Relaxed surfaces of CaS4Si4Li2 (P-3m1)

Miller indices refer to the conventional cell with roughly a = 4.0 Å, c = 16.3 Å. A slab's termination, or an adsorbate's site, needn't be the most stable one. Unless it was free, the lattice is the bulk crystal's, which may come from another functional.

A (0001) slab (1 Ca, 2 Li, 4 S and 4 Si atoms), relaxed in r2SCAN+rVV10:
11
Lattice="3.9858 0 0 -1.9929 3.4518 0 0 0 29.186" pbc="T T F"
Li 1.993 1.151 7.674
S 0 2.301 8.007
Si 0 2.301 10.164
Si 1.993 1.151 10.92
S 1.993 1.151 13.063
Ca 0 0 14.593
S 0 2.301 16.123
Si 0 2.301 18.266
Si 1.993 1.151 19.022
S 1.993 1.151 21.179
Li 0 2.301 21.512
